Relaxed structures from a DFT study of Si2H6 adsorbed on bare cubic TaN(100), distorted

They can include metastable forms and reference structures, such as a clean host or a free molecule. Learned potentials proposed many of the starting structures, and made any amorphous part.

A slab (6 H, 48 N, 2 Si and 48 Ta atoms), relaxed in vdW-DF2 with the first 32 atoms held:
104
Lattice="12.7711 0 0 0 12.7711 0 0 0 26.7592" pbc="T T F"
N 0 0 5.146
N 3.193 0 5.146
N 6.385 0 5.146
N 9.578 0 5.146
Ta 1.596 1.596 5.146
Ta 4.789 1.596 5.146
Ta 7.981 1.596 5.146
Ta 11.175 1.596 5.146
N 0 3.193 5.146
N 3.193 3.193 5.146
N 6.385 3.193 5.146
N 9.578 3.193 5.146
Ta 1.596 4.789 5.146
Ta 4.789 4.789 5.146
Ta 7.981 4.789 5.146
Ta 11.175 4.789 5.146
N 0 6.385 5.146
N 3.193 6.385 5.146
N 6.385 6.385 5.146
N 9.578 6.385 5.146
Ta 1.596 7.981 5.146
Ta 4.789 7.981 5.146
Ta 7.981 7.981 5.146
Ta 11.175 7.981 5.146
N 0 9.578 5.146
N 3.193 9.578 5.146
N 6.385 9.578 5.146
N 9.578 9.578 5.146
Ta 1.596 11.175 5.146
Ta 4.789 11.175 5.146
Ta 7.981 11.175 5.146
Ta 11.175 11.175 5.146
N 11.387 1.556 7.222
N 11.094 4.832 7.245
N 4.737 1.422 7.334
N 7.811 1.697 7.307
N 1.576 1.827 7.308
N 1.621 4.594 7.287
N 4.725 5 7.325
Ta 9.41 6.391 7.317
N 4.739 7.818 7.33
N 1.642 8.139 7.337
Ta 9.726 9.591 7.312
N 1.665 10.968 7.325
N 4.715 11.371 7.321
Ta 0.187 0.005 7.429
Ta 2.971 0.017 7.358
Ta 9.578 0.21 7.402
Ta 9.632 3.012 7.428
Ta 3.401 3.207 7.385
Ta 6.179 3.204 7.405
N 7.987 4.6 7.353
Ta 0.134 6.339 7.408
Ta 2.943 6.353 7.379
N 11.143 7.795 7.363
N 7.998 8.192 7.394
Ta 3.437 9.593 7.37
Ta 6.239 9.618 7.413
N 8.047 11.141 7.359
N 11.166 11.378 7.378
Ta 6.424 0.004 7.546
Ta 6.456 6.403 7.47
Ta 12.694 9.578 7.468
Ta 12.679 3.301 7.649
Ta 1.526 1.424 9.498
Ta 4.936 4.924 9.532
Ta 7.84 4.941 9.53
Ta 4.931 7.892 9.531
Ta 1.445 8.116 9.525
Ta 11.293 8.162 9.54
Ta 1.459 11.028 9.533
Ta 4.925 11.262 9.548
Ta 7.882 11.323 9.545
Ta 4.941 1.515 9.556
Ta 7.889 1.515 9.642
N 3.193 3.209 9.558
N 9.49 3.297 9.626
Ta 1.421 4.698 9.649
N 3.185 6.414 9.58
N 9.535 6.402 9.605
Ta 7.842 7.854 9.557
N 3.224 9.56 9.603
N 9.6 9.589 9.598
Ta 11.333 11.032 9.554
Ta 11.039 1.639 9.704
Ta 11.315 4.717 9.734
N 12.713 6.483 9.714
N 3.18 12.737 9.657
N 9.592 12.68 9.658
N 6.376 3.203 9.783
N 6.442 9.604 9.798
N 12.737 12.722 9.822
N 0.019 2.948 9.885
N 6.335 12.748 10.229
N 6.365 6.407 10.26
N 0.008 9.562 10.298
H 8.33 1.555 11.643
H 1.277 4.789 11.626
Si 9.863 1.615 12.106
Si 12.487 4.755 12.115
H 9.831 0.407 12.986
H 9.732 2.802 13.002
H 12.636 3.571 13.01
H 12.599 5.967 12.982

A slab (6 H, 48 N, 2 Si and 48 Ta atoms), relaxed in RPBE with the first 32 atoms held:
104
Lattice="12.5552 0 0 0 12.5552 0 0 0 26.3068" pbc="T T F"
N 0 0 5.059
N 3.139 0 5.059
N 6.277 0 5.059
N 9.416 0 5.059
Ta 1.569 1.569 5.059
Ta 4.708 1.569 5.059
Ta 7.846 1.569 5.059
Ta 10.986 1.569 5.059
N 0 3.139 5.059
N 3.139 3.139 5.059
N 6.277 3.139 5.059
N 9.416 3.139 5.059
Ta 1.569 4.708 5.059
Ta 4.708 4.708 5.059
Ta 7.846 4.708 5.059
Ta 10.986 4.708 5.059
N 0 6.277 5.059
N 3.139 6.277 5.059
N 6.277 6.277 5.059
N 9.416 6.277 5.059
Ta 1.569 7.846 5.059
Ta 4.708 7.846 5.059
Ta 7.846 7.846 5.059
Ta 10.986 7.846 5.059
N 0 9.416 5.059
N 3.139 9.416 5.059
N 6.277 9.416 5.059
N 9.416 9.416 5.059
Ta 1.569 10.986 5.059
Ta 4.708 10.986 5.059
Ta 7.846 10.986 5.059
Ta 10.986 10.986 5.059
N 11.111 1.451 7.129
Ta 2.962 0.015 7.227
N 4.711 1.382 7.197
N 7.744 1.739 7.167
N 1.541 1.766 7.174
Ta 3.308 3.132 7.249
N 1.585 4.509 7.16
N 7.85 4.524 7.213
N 10.928 4.821 7.155
N 4.643 4.896 7.197
Ta 2.921 6.252 7.247
Ta 9.26 6.263 7.212
N 4.672 7.672 7.202
N 10.97 7.662 7.211
N 1.607 8.013 7.193
N 7.86 8.023 7.232
Ta 3.343 9.422 7.246
Ta 9.571 9.41 7.2
N 1.64 10.794 7.196
N 7.908 10.869 7.215
N 4.682 11.181 7.195
N 10.963 11.169 7.224
Ta 9.344 0.12 7.257
Ta 6.112 3.144 7.294
Ta 9.524 3.052 7.284
Ta 0.115 6.228 7.29
Ta 6.359 6.279 7.28
Ta 6.163 9.434 7.286
Ta 12.475 9.416 7.276
Ta 0.153 12.549 7.292
Ta 6.4 0.012 7.353
Ta 12.419 3.198 7.433
Ta 1.528 1.443 9.293
Ta 4.796 1.59 9.322
Ta 4.819 4.798 9.327
Ta 7.72 4.832 9.327
Ta 4.816 7.801 9.332
Ta 7.726 7.76 9.342
Ta 1.467 7.954 9.32
Ta 11.094 7.982 9.326
Ta 1.467 10.878 9.326
Ta 11.129 10.86 9.342
Ta 4.785 10.977 9.316
Ta 7.776 11.063 9.323
Ta 7.829 1.509 9.422
Ta 1.427 4.656 9.439
Ta 10.872 1.598 9.483
N 3.168 3.135 9.491
N 9.347 3.257 9.484
Ta 11.12 4.644 9.521
N 3.115 6.303 9.472
N 9.394 6.306 9.471
N 3.193 9.404 9.546
N 9.421 9.41 9.487
N 9.446 12.434 9.494
N 3.121 12.519 9.532
N 12.53 6.372 9.568
N 12.535 12.514 9.642
N 0.029 2.948 9.665
N 6.283 3.155 9.662
N 6.318 9.43 9.708
N 6.22 12.551 9.783
N 6.243 6.302 9.988
N 0.022 9.405 10.037
H 8.096 1.462 11.42
H 1.334 4.741 11.417
Si 9.66 1.564 11.847
Si 12.312 4.678 11.878
H 9.618 0.346 12.741
H 9.466 2.741 12.767
H 12.503 3.494 12.79
H 12.422 5.891 12.772

A slab (48 N and 48 Ta atoms), relaxed in vdW-DF2 with the first 32 atoms held:
96
Lattice="12.7711 0 0 0 12.7711 0 0 0 26.7592" pbc="T T F"
N 0 0 5.146
N 3.193 0 5.146
N 6.385 0 5.146
N 9.578 0 5.146
Ta 1.596 1.596 5.146
Ta 4.789 1.596 5.146
Ta 7.981 1.596 5.146
Ta 11.175 1.596 5.146
N 0 3.193 5.146
N 3.193 3.193 5.146
N 6.385 3.193 5.146
N 9.578 3.193 5.146
Ta 1.596 4.789 5.146
Ta 4.789 4.789 5.146
Ta 7.981 4.789 5.146
Ta 11.175 4.789 5.146
N 0 6.385 5.146
N 3.193 6.385 5.146
N 6.385 6.385 5.146
N 9.578 6.385 5.146
Ta 1.596 7.981 5.146
Ta 4.789 7.981 5.146
Ta 7.981 7.981 5.146
Ta 11.175 7.981 5.146
N 0 9.578 5.146
N 3.193 9.578 5.146
N 6.385 9.578 5.146
N 9.578 9.578 5.146
Ta 1.596 11.175 5.146
Ta 4.789 11.175 5.146
Ta 7.981 11.175 5.146
Ta 11.175 11.175 5.146
Ta 0.226 -0.001 7.322
N 4.864 1.414 7.323
N 11.248 1.415 7.324
N 4.862 4.971 7.323
N 11.248 4.971 7.322
Ta 0.225 6.386 7.322
Ta 6.611 6.385 7.322
N 4.864 7.8 7.322
N 11.248 7.799 7.322
N 4.862 11.357 7.324
N 11.248 11.355 7.322
Ta 6.611 12.77 7.322
N 1.578 1.79 7.376
N 7.964 1.79 7.374
Ta 3.333 3.192 7.421
Ta 6.191 3.193 7.394
Ta 9.718 3.192 7.421
Ta 12.578 3.193 7.393
N 1.579 4.595 7.375
N 7.964 4.593 7.375
N 1.579 8.176 7.376
N 7.963 8.176 7.376
Ta 3.332 9.578 7.423
Ta 6.192 9.579 7.392
Ta 9.717 9.577 7.423
Ta 12.578 9.577 7.392
N 1.578 10.98 7.377
N 7.965 10.979 7.376
Ta 3.137 -0.001 7.452
Ta 3.137 6.386 7.452
Ta 9.522 6.386 7.45
Ta 9.522 12.77 7.452
Ta 4.675 1.526 9.521
Ta 11.06 1.523 9.521
Ta 4.674 4.862 9.521
Ta 11.059 4.857 9.52
Ta 4.674 7.915 9.52
Ta 11.061 7.913 9.52
Ta 4.676 11.245 9.521
Ta 11.061 11.241 9.52
N 0.047 -0.001 9.641
Ta 1.768 1.472 9.554
Ta 8.153 1.469 9.554
N 6.355 3.192 9.555
N 12.74 3.192 9.555
Ta 1.768 4.916 9.554
Ta 8.153 4.913 9.553
N 0.047 6.386 9.64
N 6.432 6.385 9.641
Ta 1.767 7.858 9.555
Ta 8.152 7.856 9.554
N 6.354 9.579 9.555
N 12.739 9.577 9.556
Ta 1.769 11.3 9.556
Ta 8.153 11.296 9.555
N 6.433 12.77 9.642
N 3.163 3.193 9.834
N 9.548 3.191 9.834
N 3.162 9.58 9.838
N 9.547 9.576 9.839
N 3.246 0 10.248
N 3.246 6.387 10.247
N 9.631 6.385 10.245
N 9.631 12.769 10.247

A slab (48 N and 48 Ta atoms), relaxed in RPBE with the first 32 atoms held:
96
Lattice="12.5552 0 0 0 12.5552 0 0 0 26.3068" pbc="T T F"
N 0 0 5.059
N 3.139 0 5.059
N 6.277 0 5.059
N 9.416 0 5.059
Ta 1.569 1.569 5.059
Ta 4.708 1.569 5.059
Ta 7.846 1.569 5.059
Ta 10.986 1.569 5.059
N 0 3.139 5.059
N 3.139 3.139 5.059
N 6.277 3.139 5.059
N 9.416 3.139 5.059
Ta 1.569 4.708 5.059
Ta 4.708 4.708 5.059
Ta 7.846 4.708 5.059
Ta 10.986 4.708 5.059
N 0 6.277 5.059
N 3.139 6.277 5.059
N 6.277 6.277 5.059
N 9.416 6.277 5.059
Ta 1.569 7.846 5.059
Ta 4.708 7.846 5.059
Ta 7.846 7.846 5.059
Ta 10.986 7.846 5.059
N 0 9.416 5.059
N 3.139 9.416 5.059
N 6.277 9.416 5.059
N 9.416 9.416 5.059
Ta 1.569 10.986 5.059
Ta 4.708 10.986 5.059
Ta 7.846 10.986 5.059
Ta 10.986 10.986 5.059
N 4.747 1.398 7.193
N 11.025 1.397 7.193
N 1.544 1.755 7.219
N 7.822 1.755 7.218
Ta 6.099 3.14 7.247
Ta 12.376 3.139 7.247
N 1.547 4.521 7.219
N 7.825 4.522 7.219
N 4.743 4.879 7.193
N 11.021 4.878 7.192
Ta 0.172 6.277 7.234
Ta 6.45 6.277 7.231
N 4.746 7.675 7.193
N 11.024 7.678 7.191
N 1.546 8.033 7.218
N 7.824 8.032 7.219
Ta 6.101 9.416 7.246
Ta 12.379 9.417 7.247
N 1.551 10.798 7.218
N 7.827 10.799 7.218
N 4.743 11.155 7.193
N 11.021 11.155 7.192
Ta 0.174 12.552 7.233
Ta 6.45 12.553 7.233
Ta 3.057 0 7.279
Ta 9.334 0.001 7.279
Ta 3.262 3.137 7.279
Ta 9.539 3.137 7.278
Ta 3.054 6.277 7.28
Ta 9.333 6.278 7.28
Ta 3.265 9.415 7.28
Ta 9.542 9.415 7.279
Ta 1.697 1.471 9.343
Ta 4.61 1.51 9.325
Ta 7.974 1.47 9.343
Ta 10.887 1.51 9.325
Ta 1.697 4.806 9.344
Ta 4.611 4.766 9.325
Ta 7.978 4.807 9.344
Ta 10.888 4.769 9.325
Ta 1.696 7.749 9.343
Ta 7.975 7.747 9.343
Ta 4.611 7.79 9.325
Ta 10.888 7.785 9.325
Ta 4.609 11.046 9.326
Ta 10.886 11.045 9.325
Ta 1.696 11.084 9.342
Ta 7.973 11.085 9.341
N 6.253 3.139 9.447
N 12.53 3.138 9.445
N 6.255 9.415 9.447
N 12.532 9.416 9.448
N 0.027 0.001 9.549
N 6.306 6.277 9.548
N 6.304 0.001 9.552
N 0.028 6.277 9.553
N 3.119 3.139 9.679
N 9.397 3.138 9.677
N 3.12 9.416 9.679
N 9.397 9.416 9.677
N 3.168 0 9.994
N 9.447 -0.001 9.992
N 3.171 6.278 9.988
N 9.447 6.278 9.996
